Relaxed structures from a DFT study of an adlayer of C6H6 on N/Ti-terminated TiN(100)

They can include metastable forms and reference structures, such as a clean host or a free molecule. Learned potentials proposed many of the starting structures, and made any amorphous part.

A slab (C24H24N60Ti60), relaxed in rev-vdW-DF2 with the first 60 atoms held:
168
Lattice="12.3329 0 0 -5.8037 10.882 0 0 0 27.5" pbc="T T F"
N 0.01 0 6
Ti 7.627 0.363 6
N 2.912 0.726 6
Ti 10.529 1.088 6
N 5.814 1.451 6
Ti 1.098 1.814 6
N 8.716 2.176 6
Ti 4 2.539 6
N -0.715 2.902 6
Ti 6.902 3.265 6
N 2.186 3.627 6
Ti 9.804 3.99 6
N 5.088 4.353 6
Ti 0.373 4.715 6
N 7.99 5.078 6
Ti 3.275 5.441 6
N -1.441 5.804 6
Ti 6.177 6.167 6
N 1.461 6.529 6
Ti -3.255 6.892 6
N 4.363 7.255 6
Ti -0.353 7.617 6
N 7.265 7.98 6
Ti 2.549 8.343 6
N -2.166 8.706 6
Ti 5.451 9.068 6
N 0.736 9.431 6
Ti -3.98 9.794 6
N 3.637 10.156 6
Ti -1.078 10.519 6
Ti 0.01 0 8.115
N 7.627 0.363 8.115
Ti 2.912 0.726 8.115
N 10.529 1.088 8.115
Ti 5.814 1.451 8.115
N 1.098 1.814 8.115
Ti 8.716 2.176 8.115
N 4 2.539 8.115
Ti -0.715 2.902 8.115
N 6.902 3.265 8.115
Ti 2.186 3.627 8.115
N 9.804 3.99 8.115
Ti 5.088 4.353 8.115
N 0.373 4.715 8.115
Ti 7.99 5.078 8.115
N 3.275 5.441 8.115
Ti -1.441 5.804 8.115
N 6.177 6.167 8.115
Ti 1.461 6.529 8.115
N -3.255 6.892 8.115
Ti 4.363 7.255 8.115
N -0.353 7.617 8.115
Ti 7.265 7.98 8.115
N 2.549 8.343 8.115
Ti -2.166 8.706 8.115
N 5.451 9.068 8.115
Ti 0.736 9.431 8.115
N -3.98 9.794 8.115
Ti 3.637 10.156 8.115
N -1.078 10.519 8.115
N 0.01 0 10.245
Ti 7.633 0.359 10.222
N 2.914 0.728 10.245
Ti 10.529 1.08 10.234
N 5.815 1.45 10.245
Ti 1.103 1.807 10.232
N 8.717 2.179 10.248
Ti 4 2.539 10.236
N -0.716 2.899 10.248
Ti 6.898 3.27 10.229
N 2.185 3.627 10.246
Ti 9.805 3.998 10.232
N 5.088 4.351 10.243
Ti 0.367 4.718 10.223
N 7.99 5.081 10.246
Ti 3.282 5.439 10.228
N -1.44 5.804 10.242
Ti 6.175 6.163 10.226
N 1.463 6.531 10.247
Ti -3.247 6.89 10.238
N 4.365 7.256 10.247
Ti -0.359 7.613 10.235
N 7.264 7.98 10.249
Ti 2.555 8.347 10.232
N -2.167 8.706 10.245
Ti 5.446 9.074 10.238
N 0.733 9.429 10.247
Ti -3.977 9.799 10.221
N 3.637 10.157 10.242
Ti -1.086 10.52 10.231
Ti 5.818 1.448 12.233
Ti 8.716 2.173 12.24
Ti -0.717 2.905 12.241
Ti 2.184 3.628 12.234
Ti 7.983 5.08 12.242
Ti 1.459 6.527 12.239
Ti 4.367 7.248 12.243
Ti 7.265 7.982 12.243
Ti -2.172 8.713 12.247
Ti 0.739 9.432 12.241
Ti -5.785 10.88 12.249
Ti 2.911 0.722 12.267
Ti 5.092 4.357 12.26
Ti -1.434 5.801 12.258
N -3.979 9.796 12.349
Ti 3.631 10.16 12.257
N 7.624 0.365 12.381
N 10.532 1.092 12.398
N 1.095 1.822 12.377
N 4.001 2.54 12.399
N 6.906 3.259 12.386
N 9.8 3.987 12.393
N 0.376 4.712 12.385
N 3.269 5.442 12.386
N 6.177 6.169 12.384
N -3.259 6.895 12.405
N -0.35 7.621 12.398
N 2.548 8.337 12.39
N 5.454 9.065 12.406
N -1.069 10.519 12.377
H -2.167 6.252 14.639
H 4.838 3.35 14.71
H 4.212 9.561 14.675
C 3.449 0.084 15.247
H 4.455 0.502 15.171
C 2.335 0.923 15.247
H 2.46 2.007 15.181
H 7.248 3.591 15.245
C 5.202 4.261 15.2
H 3.256 5.193 15.238
C -1.388 5.726 15.208
H -0.059 7.423 15.248
H 2.081 8.419 15.227
C 3.421 10.108 15.206
H 10.338 1.07 15.286
H 9.846 3.872 15.275
C 1.047 0.373 15.36
H 0.181 1.038 15.363
H -1.652 8.92 15.362
C -2.526 9.576 15.355
C 6.557 4.389 15.523
C 4.307 5.287 15.517
C -3.805 9.034 15.477
C 2.228 9.456 15.539
C -4.924 9.876 15.482
C 9.419 0.559 15.577
C -1.583 4.396 15.593
C -0.218 6.395 15.579
H -3.933 7.953 15.56
H 6.407 9.452 15.576
C 7.011 5.527 16.19
C 4.764 6.431 16.176
C 1.236 10.136 16.247
C 8.429 1.235 16.292
C 0.746 5.743 16.348
C -0.616 3.743 16.36
H 4.069 7.234 16.433
H 8.066 5.619 16.461
C 6.112 6.544 16.523
H 0.309 9.628 16.52
C 7.238 0.586 16.624
H 8.589 2.269 16.604
H -0.775 2.711 16.68
C 0.55 4.416 16.737
H 1.65 6.273 16.655
H 6.463 7.426 17.062
H 6.464 1.118 17.182
H 1.304 3.905 17.339

A slab (C24H24N60Ti60), relaxed in rev-vdW-DF2 with the first 60 atoms held:
168
Lattice="12.3329 0 0 -5.8037 10.882 0 0 0 27.5" pbc="T T F"
N 0.01 0 6
Ti 7.627 0.363 6
N 2.912 0.726 6
Ti 10.529 1.088 6
N 5.814 1.451 6
Ti 1.098 1.814 6
N 8.716 2.176 6
Ti 4 2.539 6
N -0.715 2.902 6
Ti 6.902 3.265 6
N 2.186 3.627 6
Ti 9.804 3.99 6
N 5.088 4.353 6
Ti 0.373 4.715 6
N 7.99 5.078 6
Ti 3.275 5.441 6
N -1.441 5.804 6
Ti 6.177 6.167 6
N 1.461 6.529 6
Ti -3.255 6.892 6
N 4.363 7.255 6
Ti -0.353 7.617 6
N 7.265 7.98 6
Ti 2.549 8.343 6
N -2.166 8.706 6
Ti 5.451 9.068 6
N 0.736 9.431 6
Ti -3.98 9.794 6
N 3.637 10.156 6
Ti -1.078 10.519 6
Ti 0.01 0 8.115
N 7.627 0.363 8.115
Ti 2.912 0.726 8.115
N 10.529 1.088 8.115
Ti 5.814 1.451 8.115
N 1.098 1.814 8.115
Ti 8.716 2.176 8.115
N 4 2.539 8.115
Ti -0.715 2.902 8.115
N 6.902 3.265 8.115
Ti 2.186 3.627 8.115
N 9.804 3.99 8.115
Ti 5.088 4.353 8.115
N 0.373 4.715 8.115
Ti 7.99 5.078 8.115
N 3.275 5.441 8.115
Ti -1.441 5.804 8.115
N 6.177 6.167 8.115
Ti 1.461 6.529 8.115
N -3.255 6.892 8.115
Ti 4.363 7.255 8.115
N -0.353 7.617 8.115
Ti 7.265 7.98 8.115
N 2.549 8.343 8.115
Ti -2.166 8.706 8.115
N 5.451 9.068 8.115
Ti 0.736 9.431 8.115
N -3.98 9.794 8.115
Ti 3.637 10.156 8.115
N -1.078 10.519 8.115
N 0.011 -0.001 10.246
Ti 7.633 0.359 10.222
N 2.913 0.727 10.244
Ti 10.529 1.08 10.234
N 5.815 1.45 10.244
Ti 1.104 1.807 10.23
N 8.716 2.179 10.246
Ti 4 2.539 10.236
N -0.716 2.899 10.246
Ti 6.897 3.271 10.229
N 2.185 3.628 10.244
Ti 9.805 3.997 10.233
N 5.087 4.351 10.245
Ti 0.367 4.719 10.222
N 7.99 5.08 10.247
Ti 3.283 5.439 10.229
N -1.441 5.804 10.242
Ti 6.174 6.162 10.226
N 1.463 6.531 10.248
Ti -3.248 6.889 10.238
N 4.364 7.255 10.247
Ti -0.36 7.613 10.234
N 7.265 7.98 10.25
Ti 2.556 8.348 10.233
N -2.167 8.706 10.246
Ti 5.445 9.072 10.238
N 0.734 9.429 10.248
Ti -3.977 9.798 10.224
N 3.637 10.156 10.242
Ti -1.086 10.52 10.23
Ti 5.816 1.448 12.231
Ti 8.715 2.173 12.238
Ti -0.715 2.905 12.239
Ti 2.184 3.629 12.231
Ti 7.983 5.079 12.244
Ti 1.458 6.529 12.24
Ti 4.367 7.248 12.245
Ti 7.265 7.98 12.243
Ti -2.171 8.712 12.247
Ti 0.74 9.431 12.24
Ti -5.785 10.88 12.245
Ti 2.912 0.726 12.268
Ti 5.09 4.353 12.268
Ti -1.434 5.8 12.257
Ti 3.632 10.161 12.259
N 7.624 0.364 12.385
N 10.534 1.092 12.394
N 1.094 1.821 12.378
N 4.001 2.539 12.395
N 6.907 3.258 12.378
N 9.8 3.986 12.393
N 0.377 4.714 12.384
N 3.266 5.442 12.378
N 6.177 6.166 12.38
N -3.259 6.894 12.408
N -0.351 7.621 12.398
N 2.548 8.338 12.394
N 5.457 9.066 12.407
N -3.979 9.795 12.362
N -1.069 10.519 12.375
H -2.223 6.056 14.641
H 4.42 9.76 14.658
H 3.826 3.684 14.961
H 4.254 1.182 15.118
H 6.192 2.906 15.119
C 3.398 0.515 15.24
H 10.213 1.311 15.162
H 1.932 2.107 15.188
H 10.152 3.632 15.169
C 4.619 4.39 15.219
C -1.387 5.634 15.218
C 3.579 10.205 15.207
C 2.103 1.033 15.286
C 5.941 3.95 15.317
H -1.185 9.621 15.334
H 3.274 6.067 15.376
H -0.352 7.519 15.38
H 2.5 8.343 15.356
C -2.201 10.015 15.377
C 1.012 0.172 15.469
H -0.001 0.577 15.512
C 9.39 0.687 15.515
C -1.379 4.274 15.54
C 4.309 5.734 15.47
C -3.285 9.162 15.57
C 2.514 9.401 15.624
C -4.584 9.683 15.614
C 6.952 4.851 15.674
C -0.354 6.464 15.66
H -3.117 8.088 15.685
H 7.986 4.511 15.759
C 5.312 6.625 15.843
H 6.894 9.022 15.757
C 6.635 6.181 15.949
H 5.06 7.665 16.064
C 8.341 1.244 16.248
C -0.343 3.746 16.313
H 7.421 6.869 16.26
C 0.678 5.936 16.438
C 1.468 9.959 16.362
H 8.353 2.306 16.502
H -0.341 2.687 16.579
C 7.28 0.439 16.671
H 0.647 9.329 16.712
C 0.686 4.577 16.762
H 1.474 6.587 16.806
H 6.461 0.874 17.248
H 1.495 4.166 17.371

A slab (C24H24N60Ti60), relaxed in rev-vdW-DF2 with the first 60 atoms held:
168
Lattice="12.3329 0 0 -5.8037 10.882 0 0 0 27.5" pbc="T T F"
N 0.01 0 6
Ti 7.627 0.363 6
N 2.912 0.726 6
Ti 10.529 1.088 6
N 5.814 1.451 6
Ti 1.098 1.814 6
N 8.716 2.176 6
Ti 4 2.539 6
N -0.715 2.902 6
Ti 6.902 3.265 6
N 2.186 3.627 6
Ti 9.804 3.99 6
N 5.088 4.353 6
Ti 0.373 4.715 6
N 7.99 5.078 6
Ti 3.275 5.441 6
N -1.441 5.804 6
Ti 6.177 6.167 6
N 1.461 6.529 6
Ti -3.255 6.892 6
N 4.363 7.255 6
Ti -0.353 7.617 6
N 7.265 7.98 6
Ti 2.549 8.343 6
N -2.166 8.706 6
Ti 5.451 9.068 6
N 0.736 9.431 6
Ti -3.98 9.794 6
N 3.637 10.156 6
Ti -1.078 10.519 6
Ti 0.01 0 8.115
N 7.627 0.363 8.115
Ti 2.912 0.726 8.115
N 10.529 1.088 8.115
Ti 5.814 1.451 8.115
N 1.098 1.814 8.115
Ti 8.716 2.176 8.115
N 4 2.539 8.115
Ti -0.715 2.902 8.115
N 6.902 3.265 8.115
Ti 2.186 3.627 8.115
N 9.804 3.99 8.115
Ti 5.088 4.353 8.115
N 0.373 4.715 8.115
Ti 7.99 5.078 8.115
N 3.275 5.441 8.115
Ti -1.441 5.804 8.115
N 6.177 6.167 8.115
Ti 1.461 6.529 8.115
N -3.255 6.892 8.115
Ti 4.363 7.255 8.115
N -0.353 7.617 8.115
Ti 7.265 7.98 8.115
N 2.549 8.343 8.115
Ti -2.166 8.706 8.115
N 5.451 9.068 8.115
Ti 0.736 9.431 8.115
N -3.98 9.794 8.115
Ti 3.637 10.156 8.115
N -1.078 10.519 8.115
Ti 7.623 0.37 10.232
N 2.911 0.727 10.245
Ti 10.53 1.096 10.235
N 5.812 1.448 10.245
Ti 1.093 1.817 10.222
N 8.716 2.176 10.245
Ti 4.008 2.539 10.232
N -0.715 2.902 10.242
Ti 6.9 3.26 10.221
N 2.189 3.629 10.247
Ti 9.809 3.984 10.238
N 5.088 4.353 10.245
Ti 0.367 4.711 10.232
N 7.991 5.079 10.249
Ti 3.282 5.445 10.235
N -1.443 5.803 10.247
Ti 6.169 6.168 10.238
N 1.459 6.528 10.247
Ti -3.253 6.896 10.226
N 4.362 7.255 10.242
Ti -0.36 7.619 10.228
N 7.264 7.978 10.246
Ti 2.555 8.34 10.223
N -2.166 8.707 10.243
Ti 5.45 9.061 10.232
N 0.737 9.431 10.246
Ti -3.976 9.788 10.228
N 3.638 10.159 10.248
Ti -1.078 10.519 10.236
N -5.795 10.88 10.248
Ti 0.009 0.003 12.24
Ti 2.908 0.728 12.233
Ti 8.707 2.179 12.249
Ti 2.183 3.626 12.241
Ti 5.095 4.346 12.247
Ti 7.99 5.077 12.242
Ti -1.445 5.81 12.242
Ti 1.463 6.532 12.239
Ti 7.272 7.979 12.242
Ti 0.739 9.431 12.235
Ti 3.639 10.153 12.241
Ti 5.815 1.454 12.267
Ti -0.709 2.898 12.258
N 6.902 3.262 12.348
Ti 4.356 7.258 12.258
Ti -2.17 8.701 12.26
N 7.631 0.355 12.377
N 10.527 1.085 12.398
N 1.102 1.812 12.382
N 3.991 2.539 12.377
N 9.801 3.993 12.405
N 0.374 4.722 12.389
N 3.272 5.437 12.398
N 6.181 6.164 12.405
N -3.255 6.889 12.384
N -0.347 7.617 12.386
N 2.546 8.346 12.385
N 5.455 9.072 12.392
N -3.984 9.8 12.387
N -1.079 10.518 12.399
H 5.098 6.813 14.644
H -1.297 3.502 14.672
H -1.946 9.702 14.704
H 6.24 0.177 15.181
C 6.377 1.259 15.245
H 4.262 1.703 15.168
C 5.272 2.11 15.244
C -0.499 2.964 15.202
H 0.83 4.66 15.205
H 2.977 5.655 15.235
C 4.319 7.343 15.209
H -0.35 7.87 15.221
C -2.3 8.792 15.202
H 10.731 1.113 15.301
C 5.458 3.498 15.35
H 5.432 9.188 15.291
H -4.349 9.453 15.267
H 8.529 1.12 15.36
C 7.671 1.795 15.357
H 4.592 4.164 15.356
C 7.853 3.172 15.476
C 0.691 3.624 15.523
C 6.743 4.026 15.469
H 6.884 5.106 15.55
C -1.397 7.773 15.514
C -3.651 8.659 15.541
C -0.683 1.632 15.582
H 8.859 3.587 15.572
C 3.141 6.681 15.569
C 4.521 8.67 15.6
C 1.692 2.955 16.229
C -1.84 6.63 16.184
C 8.241 7.523 16.22
C 0.315 0.966 16.294
C 2.175 7.339 16.332
H -1.139 5.83 16.436
C 3.553 9.328 16.36
H 2.618 3.471 16.493
C -3.184 6.512 16.548
H 7.19 7.429 16.504
C 1.505 1.624 16.614
H 1.264 6.816 16.63
H -5.64 10.815 16.614
C 2.379 8.664 16.726
H 3.717 10.357 16.686
H 8.809 5.63 17.093
H 2.285 1.1 17.17
H 1.623 9.178 17.323

A slab (C24H24N60Ti60), relaxed in rev-vdW-DF2 with the first 60 atoms held:
168
Lattice="12.3329 0 0 -5.8037 10.882 0 0 0 27.5" pbc="T T F"
N 0.01 0 6
Ti 7.627 0.363 6
N 2.912 0.726 6
Ti 10.529 1.088 6
N 5.814 1.451 6
Ti 1.098 1.814 6
N 8.716 2.176 6
Ti 4 2.539 6
N -0.715 2.902 6
Ti 6.902 3.265 6
N 2.186 3.627 6
Ti 9.804 3.99 6
N 5.088 4.353 6
Ti 0.373 4.715 6
N 7.99 5.078 6
Ti 3.275 5.441 6
N -1.441 5.804 6
Ti 6.177 6.167 6
N 1.461 6.529 6
Ti -3.255 6.892 6
N 4.363 7.255 6
Ti -0.353 7.617 6
N 7.265 7.98 6
Ti 2.549 8.343 6
N -2.166 8.706 6
Ti 5.451 9.068 6
N 0.736 9.431 6
Ti -3.98 9.794 6
N 3.637 10.156 6
Ti -1.078 10.519 6
Ti 0.01 0 8.115
N 7.627 0.363 8.115
Ti 2.912 0.726 8.115
N 10.529 1.088 8.115
Ti 5.814 1.451 8.115
N 1.098 1.814 8.115
Ti 8.716 2.176 8.115
N 4 2.539 8.115
Ti -0.715 2.902 8.115
N 6.902 3.265 8.115
Ti 2.186 3.627 8.115
N 9.804 3.99 8.115
Ti 5.088 4.353 8.115
N 0.373 4.715 8.115
Ti 7.99 5.078 8.115
N 3.275 5.441 8.115
Ti -1.441 5.804 8.115
N 6.177 6.167 8.115
Ti 1.461 6.529 8.115
N -3.255 6.892 8.115
Ti 4.363 7.255 8.115
N -0.353 7.617 8.115
Ti 7.265 7.98 8.115
N 2.549 8.343 8.115
Ti -2.166 8.706 8.115
N 5.451 9.068 8.115
Ti 0.736 9.431 8.115
N -3.98 9.794 8.115
Ti 3.637 10.156 8.115
N -1.078 10.519 8.115
Ti 7.623 0.369 10.231
N 2.911 0.727 10.245
Ti 10.529 1.096 10.235
N 5.812 1.449 10.245
Ti 1.093 1.817 10.223
N 8.715 2.177 10.245
Ti 4.008 2.539 10.231
N -0.715 2.902 10.242
Ti 6.899 3.26 10.222
N 2.188 3.629 10.248
Ti 9.809 3.985 10.238
N 5.088 4.353 10.246
Ti 0.366 4.711 10.232
N 7.99 5.079 10.249
Ti 3.281 5.445 10.234
N -1.443 5.803 10.247
Ti 6.169 6.168 10.238
N 1.459 6.527 10.248
Ti -3.252 6.895 10.226
N 4.363 7.255 10.242
Ti -0.36 7.619 10.229
N 7.265 7.978 10.247
Ti 2.555 8.34 10.222
N -2.166 8.707 10.245
Ti 5.449 9.061 10.232
N 0.737 9.431 10.245
Ti -3.975 9.788 10.228
N 3.638 10.159 10.247
Ti -1.078 10.519 10.236
N -5.794 10.879 10.247
Ti 0.011 0.003 12.239
Ti 2.91 0.728 12.233
Ti 8.707 2.178 12.246
Ti 2.182 3.627 12.241
Ti 5.094 4.346 12.248
Ti 7.989 5.078 12.243
Ti -1.445 5.81 12.243
Ti 1.464 6.53 12.24
Ti 7.272 7.98 12.243
Ti 0.739 9.429 12.232
Ti 3.637 10.153 12.24
Ti 5.815 1.453 12.268
Ti -0.71 2.897 12.258
Ti 4.356 7.258 12.258
Ti -2.169 8.702 12.264
N 7.632 0.355 12.378
N 10.526 1.085 12.398
N 1.102 1.812 12.386
N 3.991 2.539 12.376
N 6.9 3.263 12.353
N 9.798 3.993 12.406
N 0.373 4.72 12.393
N 3.272 5.437 12.398
N 6.181 6.165 12.407
N -3.256 6.891 12.386
N -0.345 7.617 12.385
N 2.546 8.345 12.382
N 5.456 9.072 12.389
N -3.984 9.799 12.383
N -1.079 10.518 12.397
H -1.481 3.335 14.641
H 5.177 7.023 14.679
H -1.198 9.433 14.815
H 6.773 0.154 15.173
H 10.844 0.917 15.227
H 4.467 1.116 15.183
C -0.653 2.904 15.22
C 4.321 7.464 15.208
C -1.907 8.704 15.221
H 5.152 9.452 15.183
H -3.561 10.094 15.228
C 6.625 1.232 15.258
C 5.338 1.771 15.256
H 0.43 4.766 15.325
H 3.244 5.599 15.335
H -0.457 7.111 15.288
H 8.745 1.657 15.386
C 7.738 2.079 15.378
C 5.162 3.159 15.377
H 4.151 3.568 15.374
C 7.559 3.456 15.505
C 6.268 3.998 15.507
C -1.487 7.399 15.505
C 4.318 8.829 15.513
C -3.229 9.082 15.467
C -0.673 1.553 15.576
C 0.407 3.719 15.632
H 8.429 4.11 15.592
H 6.127 5.076 15.606
C 3.249 6.658 15.601
C -4.128 8.159 16.01
C -2.381 6.483 16.06
H 7.171 8.45 16.211
C 3.248 9.384 16.217
H -2.044 5.473 16.305
C 8.632 6.867 16.317
C 2.183 7.213 16.311
C 0.356 1.02 16.354
C 1.435 3.185 16.41
H 3.25 10.446 16.47
H 1.356 6.581 16.641
C 2.179 8.576 16.615
H -5.472 10.85 16.647
C 1.411 1.834 16.771
H 2.253 3.823 16.752
H 7.936 6.159 16.77
H 1.343 9.009 17.17
H 2.215 1.418 17.382

A slab (C36H36N60Ti60), relaxed in rev-vdW-DF2 with the first 60 atoms held:
192
Lattice="12.3329 0 0 -5.8037 10.882 0 0 0 27.5" pbc="T T F"
N 0.01 0 6
Ti 7.627 0.363 6
N 2.912 0.726 6
Ti 10.529 1.088 6
N 5.814 1.451 6
Ti 1.098 1.814 6
N 8.716 2.176 6
Ti 4 2.539 6
N -0.715 2.902 6
Ti 6.902 3.265 6
N 2.186 3.627 6
Ti 9.804 3.99 6
N 5.088 4.353 6
Ti 0.373 4.715 6
N 7.99 5.078 6
Ti 3.275 5.441 6
N -1.441 5.804 6
Ti 6.177 6.167 6
N 1.461 6.529 6
Ti -3.255 6.892 6
N 4.363 7.255 6
Ti -0.353 7.617 6
N 7.265 7.98 6
Ti 2.549 8.343 6
N -2.166 8.706 6
Ti 5.451 9.068 6
N 0.736 9.431 6
Ti -3.98 9.794 6
N 3.637 10.156 6
Ti -1.078 10.519 6
Ti 0.01 0 8.115
N 7.627 0.363 8.115
Ti 2.912 0.726 8.115
N 10.529 1.088 8.115
Ti 5.814 1.451 8.115
N 1.098 1.814 8.115
Ti 8.716 2.176 8.115
N 4 2.539 8.115
Ti -0.715 2.902 8.115
N 6.902 3.265 8.115
Ti 2.186 3.627 8.115
N 9.804 3.99 8.115
Ti 5.088 4.353 8.115
N 0.373 4.715 8.115
Ti 7.99 5.078 8.115
N 3.275 5.441 8.115
Ti -1.441 5.804 8.115
N 6.177 6.167 8.115
Ti 1.461 6.529 8.115
N -3.255 6.892 8.115
Ti 4.363 7.255 8.115
N -0.353 7.617 8.115
Ti 7.265 7.98 8.115
N 2.549 8.343 8.115
Ti -2.166 8.706 8.115
N 5.451 9.068 8.115
Ti 0.736 9.431 8.115
N -3.98 9.794 8.115
Ti 3.637 10.156 8.115
N -1.078 10.519 8.115
N 0.009 0 10.246
Ti 7.629 0.363 10.231
N 2.913 0.723 10.245
Ti 10.524 1.09 10.231
N 5.815 1.45 10.245
Ti 1.098 1.814 10.226
N 8.716 2.177 10.243
Ti 4 2.538 10.225
N -0.716 2.901 10.247
Ti 6.907 3.261 10.228
N 2.185 3.628 10.245
Ti 9.805 3.991 10.232
N 5.089 4.351 10.244
Ti 0.368 4.717 10.23
N 7.991 5.078 10.247
Ti 3.273 5.44 10.227
N -1.44 5.804 10.245
Ti 6.177 6.165 10.224
N 1.46 6.529 10.245
Ti -3.249 6.888 10.23
N 4.362 7.255 10.244
Ti -0.353 7.617 10.232
N 7.266 7.979 10.246
Ti 2.545 8.345 10.228
N -2.166 8.704 10.248
Ti 5.449 9.069 10.226
N 0.736 9.431 10.243
Ti -3.98 9.792 10.225
N 3.637 10.157 10.247
Ti -1.074 10.515 10.229
Ti 2.913 0.722 12.238
Ti 5.811 1.447 12.237
Ti -0.715 2.898 12.24
Ti 2.19 3.626 12.241
Ti 5.09 4.351 12.238
Ti 7.987 5.077 12.242
Ti 1.459 6.525 12.238
Ti 4.364 7.255 12.238
Ti 7.263 7.978 12.238
Ti -2.167 8.702 12.242
Ti 3.639 10.154 12.243
Ti -5.795 10.881 12.24
Ti 8.716 2.183 12.255
Ti -1.441 5.809 12.261
Ti 0.74 9.436 12.256
N 7.627 0.363 12.383
N 10.531 1.086 12.402
N 1.099 1.81 12.394
N 4 2.537 12.397
N 6.897 3.265 12.388
N 9.803 3.99 12.382
N 0.375 4.711 12.392
N 3.275 5.44 12.399
N 6.175 6.165 12.394
N -3.259 6.893 12.396
N -0.351 7.617 12.385
N 2.552 8.339 12.375
N 5.452 9.067 12.401
N -3.981 9.792 12.391
N -1.081 10.52 12.4
H 8.252 1.568 14.502
H -1.68 4.948 14.492
H 0.301 8.844 14.529
H 1.904 2.343 14.767
H 4.425 5.665 14.804
H -4.159 9.809 14.887
H 2.596 7.978 14.977
H 6.508 6.997 15.117
H 4.343 2.08 15.189
H 0.697 5.139 15.227
H 6.521 3.162 15.316
C -1.412 5.586 15.346
H 5.77 10.271 15.348
C 8.454 2.199 15.379
C 0.899 9.26 15.353
C 2.16 8.732 15.636
H 10.44 1.412 15.661
H 8.873 6.171 15.707
C 2.303 2.451 15.782
C -0.09 5.646 15.792
C 4.729 5.989 15.806
C 7.453 3.038 15.873
C -4.491 10.016 15.909
C 3.667 2.278 16.026
C 5.895 6.736 15.984
H -0.647 10.642 15.959
C 9.659 2.058 16.067
C -2.427 6.231 16.056
C 0.333 10.219 16.193
C 6.499 10.293 16.166
H 0.37 2.872 16.641
C 1.434 2.73 16.838
H 3.039 5.053 16.765
C 2.852 9.147 16.773
H -2.519 9.788 16.758
C 3.941 5.65 16.907
C 0.216 6.338 16.966
H 3.833 8.724 16.995
C -3.569 10.006 16.959
C 7.643 3.707 17.083
C -2.119 6.914 17.233
C 4.158 2.369 17.329
C 9.848 2.727 17.277
H 1.247 6.4 17.314
C 6.274 7.143 17.264
C 1.017 10.622 17.342
H 7.177 7.739 17.402
H 5.227 2.259 17.515
H 6.862 4.365 17.471
C 6.079 10.563 17.47
C 2.272 10.084 17.633
C -0.8 6.967 17.687
H 5.03 10.786 17.668
H 10.784 2.609 17.827
C 8.837 3.542 17.79
H -2.911 7.404 17.801
H 6.378 0.476 18.014
C 1.926 2.825 18.14
C 4.319 6.057 18.186
C -3.99 10.264 18.263
C 3.287 2.637 18.386
C 5.486 6.803 18.366
H 2.802 10.404 18.533
C -5.335 10.542 18.518
H -0.558 7.513 18.602
H 8.989 4.071 18.733
H 1.244 3.04 18.966
H 3.7 5.789 19.046
H -3.266 10.262 19.081
H 3.675 2.714 19.405
H 5.78 7.13 19.366
H -5.666 10.752 19.538
